Relaxed crystal structures

PrCu4Al (P-6m2), relaxed in r2SCAN:
{"group": "P-6m2", "cell": {"a": 5.276, "c": 3.98}, "sites": [["Pr", "1a", 0, 0, 0], ["Cu", "1c", "1/3", "2/3", 0], ["Cu", "3k", 0.4986, 0.5014, 0.5], ["Al", "1e", "2/3", "1/3", 0]]}

HoCu4Be (P-6m2), relaxed in r2SCAN:
{"group": "P-6m2", "cell": {"a": 4.991, "c": 3.845}, "sites": [["Ho", "1a", 0, 0, 0], ["Cu", "1c", "1/3", "2/3", 0], ["Cu", "3k", 0.504, 0.496, 0.5], ["Be", "1e", "2/3", "1/3", 0]]}

TmCu4Be (R3m), relaxed in r2SCAN:
{"group": "R3m", "cell": {"a": 4.889, "c": 11.442}, "sites": [["Tm", "3a", 0, 0, 0], ["Cu", "3a", 0, 0, 0.2531], ["Cu", "9b", 0.165, 0.835, 0.4555], ["Be", "3a", 0, 0, 0.618]]}

HoCu4Cd (F-43m), relaxed in r2SCAN:
{"group": "F-43m", "cell": {"a": 7.121}, "sites": [["Ho", "4a", 0, 0, 0], ["Cu", "16e", 0.6242, 0.6242, 0.6242], ["Cd", "4c", 0.25, 0.25, 0.25]]}

ErCu4Al (P-6m2), relaxed in r2SCAN:
{"group": "P-6m2", "cell": {"a": 5.1, "c": 3.981}, "sites": [["Er", "1a", 0, 0, 0], ["Cu", "1c", "1/3", "2/3", 0], ["Cu", "3k", 0.499, 0.501, 0.5], ["Al", "1e", "2/3", "1/3", 0]]}

DyCu4Al (P-6m2), relaxed in r2SCAN:
{"group": "P-6m2", "cell": {"a": 5.133, "c": 3.975}, "sites": [["Dy", "1a", 0, 0, 0], ["Cu", "1c", "1/3", "2/3", 0], ["Cu", "3k", 0.4989, 0.5011, 0.5], ["Al", "1e", "2/3", "1/3", 0]]}

DyCu4Al (P3m1), relaxed in r2SCAN:
{"group": "P3m1", "cell": {"a": 5.111, "c": 4.006}, "sites": [["Dy", "1a", 0, 0, 0.05], ["Cu", "1b", "1/3", "2/3", -0.009], ["Cu", "3d", 0.4988, 0.5012, 0.4929], ["Al", "1c", "2/3", "1/3", -0.0146]]}

DyCu4Be (P-6m2), relaxed in r2SCAN:
{"group": "P-6m2", "cell": {"a": 5.004, "c": 3.849}, "sites": [["Dy", "1a", 0, 0, 0], ["Cu", "1c", "1/3", "2/3", 0], ["Cu", "3k", 0.504, 0.496, 0.5], ["Be", "1e", "2/3", "1/3", 0]]}

LaCu4Al (Cmmm), relaxed in r2SCAN:
{"group": "Cmmm", "cell": {"a": 5.266, "b": 8.881, "c": 4.158}, "sites": [["La", "2a", 0, 0, 0], ["Cu", "4f", 0.25, 0.25, 0.5], ["Cu", "4i", 0, 0.3339, 0], ["Al", "2c", 0.5, 0, 0.5]]}

LaCu4AlH (Pm), no spin, relaxed in r2SCAN:
{"group": "Pm", "cell": {"a": 5.179, "b": 4.199, "c": 5.194, "beta": 119.21}, "sites": [["La", "1a", 0, 0, 0], ["Cu", "1a", 0.3187, 0, 0.6547], ["Cu", "1a", 0.6652, 0, 0.3366], ["Cu", "1b", 0.0081, 0.5, 0.5037], ["Cu", "1b", 0.5043, 0.5, 0.0058], ["Al", "1b", 0.5022, 0.5, 0.4961], ["H", "1b", 0.7632, 0.5, 0.889]]}

ScCu4In (F-43m), relaxed in r2SCAN:
{"group": "F-43m", "cell": {"a": 7.014}, "sites": [["Sc", "4a", 0, 0, 0], ["Cu", "16e", 0.6251, 0.6251, 0.6251], ["In", "4c", 0.25, 0.25, 0.25]]}

ScCu4Sn (F-43m), relaxed in r2SCAN:
{"group": "F-43m", "cell": {"a": 7.041}, "sites": [["Sc", "4a", 0, 0, 0], ["Cu", "16e", 0.6255, 0.6255, 0.6255], ["Sn", "4c", 0.25, 0.25, 0.25]]}
